Relaxed structures: Fm-3m LiH(100) on R-3m LiCoO2(0001)

7 cells of LiH(100) on 8 of LiCoO2(0001), with [011] along [11-20]; the film is strained by −0.7% and −1.7% in the plane and +0.6% along its normal. The learned potential PET-MAD placed the film on the substrate, for up to three pairs of terminations. DFT then relaxed up to 6 Å on each side of the interface, with the rest of the substrate held and the rest of the film rigid, and the same atoms of each slab alone.

The interface (32 Co, 63 H, 95 Li and 64 O atoms), relaxed in r2SCAN+rVV10:
254
Lattice="-1.4015 2.4275 0 -16.8183 -9.7101 0 0 0 50.4" pbc="T T F"
Li -16.862 -6.499 7.433
Li -12.657 -4.071 7.433
Li -8.453 -1.644 7.433
Li -4.248 0.784 7.433
O -15.435 -7.295 8.314
O -11.23 -4.867 8.314
O -7.026 -2.439 8.314
O -2.821 -0.012 8.314
O -18.208 -7.276 8.375
O -14.003 -4.849 8.375
O -9.799 -2.421 8.375
O -5.594 0.006 8.375
Co -15.408 -5.661 9.331
Co -11.204 -3.233 9.331
Co -6.999 -0.806 9.331
Co -2.795 1.622 9.331
Co -16.826 -8.097 9.379
Co -12.621 -5.669 9.379
Co -8.417 -3.242 9.379
Co -4.212 -0.814 9.379
O -16.803 -6.466 10.378
O -14.031 -6.483 10.363
O -9.826 -4.055 10.363
O -12.599 -4.038 10.378
O -8.394 -1.611 10.378
O -5.621 -1.627 10.363
O -4.19 0.817 10.378
O -1.417 0.8 10.363
Li -18.216 -7.281 11.676
Li -15.415 -7.285 11.669
Li -14.011 -4.854 11.676
Li -11.21 -4.857 11.669
Li -9.806 -2.426 11.676
Li -7.005 -2.43 11.669
Li -5.602 0.001 11.676
Li -2.801 -0.002 11.669
O -16.818 -8.092 12.981
O -14.015 -8.092 12.981
O -12.614 -5.664 12.981
O -9.811 -5.664 12.981
O -8.409 -3.237 12.981
O -5.606 -3.237 12.981
O -4.205 -0.809 12.981
O -1.401 -0.809 12.981
Co -15.417 -8.901 14.002
Co -14.015 -6.473 14.002
Co -11.212 -6.473 14.002
Co -9.811 -4.046 14.002
Co -7.008 -4.046 14.002
Co -5.606 -1.618 14.002
Co -2.803 -1.618 14.002
Co -1.401 0.809 14.002
O -15.417 -7.283 15.023
O -12.614 -7.283 15.023
O -11.212 -4.855 15.023
O -8.409 -4.855 15.023
O -7.008 -2.428 15.023
O -4.205 -2.428 15.023
O -2.803 0 15.023
O 0 0 15.023
Li -16.818 -8.092 16.312
Li -14.015 -8.092 16.312
Li -12.614 -5.664 16.312
Li -9.811 -5.664 16.312
Li -8.409 -3.237 16.312
Li -5.606 -3.237 16.312
Li -4.205 -0.809 16.312
Li -1.401 -0.809 16.312
O -15.417 -8.901 17.601
O -14.015 -6.473 17.601
O -11.212 -6.473 17.601
O -9.811 -4.046 17.601
O -7.008 -4.046 17.601
O -5.606 -1.618 17.601
O -2.803 -1.618 17.601
O -1.401 0.809 17.601
Co -15.417 -7.283 18.622
Co -12.614 -7.283 18.622
Co -11.212 -4.855 18.622
Co -8.409 -4.855 18.622
Co -7.008 -2.428 18.622
Co -4.205 -2.428 18.622
Co -2.803 0 18.622
Co 0 0 18.622
O -16.818 -8.092 19.643
O -14.015 -8.092 19.643
O -12.614 -5.664 19.643
O -9.811 -5.664 19.643
O -8.409 -3.237 19.643
O -5.606 -3.237 19.643
O -4.205 -0.809 19.643
O -1.401 -0.809 19.643
Li -15.424 -8.905 20.929
Li -14.008 -6.47 20.943
Li -5.628 -1.631 20.931
Li -2.829 -1.634 20.921
Li -1.426 0.795 20.915
Li -12.594 -4.035 20.96
Li -9.794 -4.037 20.962
Li -8.408 -1.618 20.957
O -16.814 -9.707 22.23
O -7.047 -2.45 22.202
O -4.212 -2.431 22.174
O -2.801 0.002 22.188
O -15.428 -7.288 22.263
O -12.628 -7.29 22.286
O -11.23 -4.865 22.274
O -8.421 -4.862 22.27
Co -5.608 -3.237 23.202
Co -4.23 -0.824 23.204
Co -1.428 -0.824 23.211
Co -16.846 -8.107 23.25
Co -14.025 -8.097 23.282
Co -12.627 -5.672 23.304
Co -9.807 -5.662 23.289
Co -8.41 -3.237 23.284
O -5.614 -1.623 24.165
O -2.813 -1.624 24.202
O -15.451 -8.92 24.297
O -14.04 -6.487 24.325
O -11.215 -6.474 24.314
O -9.809 -4.045 24.311
O -6.979 -4.029 24.283
O -1.45 0.782 24.272
Li -15.506 -7.333 25.35
Li -11.261 -4.882 25.387
Li -6.89 -2.359 25.353
Li -3.046 -0.14 25.365
Li -0.084 -0.048 25.518
Li -14.205 -4.966 25.996
Li -9.814 -2.433 26.038
H -17.076 -8.239 26.704
H -12.535 -5.618 26.833
H -8.017 -3.01 26.853
H -14.934 -6.996 27.012
H -10.409 -4.386 26.994
H -3.526 -0.414 27.016
Li -3.895 -2.246 27.111
H -5.877 -1.772 27.129
Li -15.346 -8.855 27.378
Li -10.784 -6.223 27.423
Li -6.285 -3.626 27.466
Li -3.144 -0.192 28.882
H -15.61 -9.008 29.127
H -3.765 -2.17 29.083
H -1.251 -0.718 29.117
Li -0.8 1.161 29.065
H -10.871 -6.272 29.19
Li -12.826 -5.783 29.212
Li -10.315 -4.333 29.22
H -6.19 -3.57 29.24
Li -5.613 -1.619 29.218
H -13.237 -7.638 29.316
Li -15.052 -7.067 29.25
H -8.505 -4.907 29.329
Li -8.101 -3.055 29.316
Li -3.656 -2.106 31.13
Li -1.298 -0.745 31.09
H -3.196 -0.222 31.148
H -0.766 1.181 31.118
Li -15.704 -9.062 31.166
Li -13.281 -7.663 31.224
H -15.19 -7.146 31.196
Li -10.894 -6.285 31.213
H -12.772 -5.751 31.207
Li -8.513 -4.911 31.245
H -10.406 -4.385 31.213
Li -6.099 -3.517 31.224
H -8.002 -2.997 31.234
H -5.606 -1.614 31.16
H -15.707 -9.063 33.19
H -13.304 -7.676 33.19
Li -15.206 -7.156 33.19
H -10.902 -6.289 33.19
Li -12.803 -5.769 33.19
H -8.499 -4.902 33.19
Li -10.401 -4.381 33.19
H -6.096 -3.515 33.19
Li -7.998 -2.994 33.19
H -3.694 -2.127 33.19
Li -5.596 -1.607 33.19
H -1.291 -0.74 33.19
Li -3.193 -0.22 33.19
Li -0.79 1.167 33.19
Li -15.707 -9.063 35.197
Li -13.304 -7.676 35.197
H -15.206 -7.156 35.197
Li -10.902 -6.289 35.197
H -12.803 -5.769 35.197
Li -8.499 -4.902 35.197
H -10.401 -4.381 35.197
Li -6.096 -3.515 35.197
H -7.998 -2.994 35.197
Li -3.694 -2.127 35.197
H -5.596 -1.607 35.197
Li -1.291 -0.74 35.197
H -3.193 -0.22 35.197
H -0.79 1.167 35.197
H -15.707 -9.063 37.205
H -13.304 -7.676 37.205
Li -15.206 -7.156 37.205
H -10.902 -6.289 37.205
Li -12.803 -5.769 37.205
H -8.499 -4.902 37.205
Li -10.401 -4.381 37.205
H -6.096 -3.515 37.205
Li -7.998 -2.994 37.205
H -3.694 -2.127 37.205
Li -5.596 -1.607 37.205
H -1.291 -0.74 37.205
Li -3.193 -0.22 37.205
Li -0.79 1.167 37.205
Li -15.707 -9.063 39.213
Li -13.304 -7.676 39.213
H -15.206 -7.156 39.213
Li -10.902 -6.289 39.213
H -12.803 -5.769 39.213
Li -8.499 -4.902 39.213
H -10.401 -4.381 39.213
Li -6.096 -3.515 39.213
H -7.998 -2.994 39.213
Li -3.694 -2.127 39.213
H -5.596 -1.607 39.213
Li -1.291 -0.74 39.213
H -3.193 -0.22 39.213
H -0.79 1.167 39.213
H -15.705 -9.062 41.199
H -13.303 -7.675 41.199
Li -15.207 -7.156 41.201
H -10.9 -6.288 41.199
Li -12.805 -5.769 41.201
H -8.497 -4.901 41.199
Li -10.402 -4.381 41.201
H -6.095 -3.514 41.199
Li -7.999 -2.994 41.201
H -3.692 -2.127 41.199
Li -5.597 -1.607 41.201
H -1.289 -0.74 41.199
Li -3.194 -0.22 41.201
Li -0.791 1.167 41.201
Li -15.706 -9.065 43.129
Li -13.303 -7.678 43.129
Li -10.901 -6.29 43.129
Li -8.498 -4.903 43.129
Li -6.095 -3.516 43.129
Li -3.693 -2.129 43.129
Li -1.29 -0.742 43.129
H -15.205 -7.157 43.192
H -12.803 -5.77 43.192
H -10.4 -4.382 43.192
H -7.997 -2.995 43.192
H -5.595 -1.608 43.192
H -3.192 -0.221 43.192
H -0.789 1.166 43.192

The strained slab of Fm-3m LiH(100) alone (63 H and 63 Li atoms), relaxed in r2SCAN+rVV10:
126
Lattice="-1.4015 2.4275 0 -16.8183 -9.7101 0 0 0 30.24" pbc="T T F"
H -15.257 -7.191 7.115
H -12.854 -5.804 7.115
H -10.452 -4.417 7.115
H -8.049 -3.029 7.115
H -5.647 -1.642 7.115
H -3.244 -0.255 7.115
H -0.841 1.132 7.115
Li -17.159 -6.671 7.162
Li -14.756 -5.284 7.162
Li -12.354 -3.896 7.162
Li -9.951 -2.509 7.162
Li -7.548 -1.122 7.162
Li -5.146 0.265 7.162
Li -2.743 1.652 7.162
H -15.758 -9.098 9.115
H -13.355 -7.711 9.115
Li -15.258 -7.19 9.11
H -10.952 -6.323 9.115
Li -12.855 -5.803 9.11
H -8.55 -4.936 9.115
Li -10.452 -4.416 9.11
H -6.147 -3.549 9.115
Li -8.05 -3.029 9.11
H -3.745 -2.162 9.115
Li -5.647 -1.642 9.11
H -1.342 -0.775 9.115
Li -3.244 -0.255 9.11
Li -0.842 1.133 9.11
Li -15.758 -9.098 11.105
Li -13.355 -7.71 11.105
H -15.257 -7.19 11.107
Li -10.953 -6.323 11.105
H -12.854 -5.803 11.107
Li -8.55 -4.936 11.105
H -10.452 -4.416 11.107
Li -6.148 -3.549 11.105
H -8.049 -3.029 11.107
Li -3.745 -2.162 11.105
H -5.647 -1.641 11.107
Li -1.342 -0.775 11.105
H -3.244 -0.254 11.107
H -0.841 1.133 11.107
H -15.758 -9.097 13.094
H -13.355 -7.71 13.094
Li -15.257 -7.19 13.094
H -10.953 -6.323 13.094
Li -12.855 -5.803 13.094
H -8.55 -4.936 13.094
Li -10.452 -4.416 13.094
H -6.147 -3.549 13.094
Li -8.049 -3.029 13.094
H -3.745 -2.162 13.094
Li -5.647 -1.641 13.094
H -1.342 -0.774 13.094
Li -3.244 -0.254 13.094
Li -0.841 1.133 13.094
Li -15.758 -9.097 15.102
Li -13.355 -7.71 15.102
H -15.257 -7.19 15.102
Li -10.953 -6.323 15.102
H -12.855 -5.803 15.102
Li -8.55 -4.936 15.102
H -10.452 -4.416 15.102
Li -6.147 -3.549 15.102
H -8.049 -3.029 15.102
Li -3.745 -2.162 15.102
H -5.647 -1.641 15.102
Li -1.342 -0.774 15.102
H -3.244 -0.254 15.102
H -0.841 1.133 15.102
H -15.758 -9.097 17.109
H -13.355 -7.71 17.109
Li -15.257 -7.19 17.109
H -10.953 -6.323 17.109
Li -12.855 -5.803 17.109
H -8.55 -4.936 17.109
Li -10.452 -4.416 17.109
H -6.147 -3.549 17.109
Li -8.049 -3.029 17.109
H -3.745 -2.162 17.109
Li -5.647 -1.641 17.109
H -1.342 -0.774 17.109
Li -3.244 -0.254 17.109
Li -0.841 1.133 17.109
Li -15.758 -9.097 19.117
Li -13.355 -7.71 19.117
H -15.257 -7.19 19.117
Li -10.953 -6.323 19.117
H -12.855 -5.803 19.117
Li -8.55 -4.936 19.117
H -10.452 -4.416 19.117
Li -6.147 -3.549 19.117
H -8.049 -3.029 19.117
Li -3.745 -2.162 19.117
H -5.647 -1.641 19.117
Li -1.342 -0.774 19.117
H -3.244 -0.254 19.117
H -0.841 1.133 19.117
H -15.756 -9.097 21.104
H -13.354 -7.709 21.104
Li -15.258 -7.19 21.106
H -10.951 -6.322 21.104
Li -12.856 -5.803 21.106
H -8.548 -4.935 21.104
Li -10.453 -4.416 21.106
H -6.146 -3.548 21.104
Li -8.05 -3.029 21.106
H -3.743 -2.161 21.104
Li -5.648 -1.641 21.106
H -1.341 -0.774 21.104
Li -3.245 -0.254 21.106
Li -0.843 1.133 21.106
Li -17.159 -6.671 23.034
Li -14.756 -5.284 23.034
Li -12.353 -3.897 23.034
Li -9.951 -2.51 23.034
Li -7.548 -1.123 23.034
Li -5.145 0.265 23.034
Li -2.743 1.652 23.034
H -15.256 -7.191 23.096
H -12.854 -5.804 23.096
H -10.451 -4.417 23.096
H -8.048 -3.029 23.096
H -5.646 -1.642 23.096
H -3.243 -0.255 23.096
H -0.841 1.132 23.096
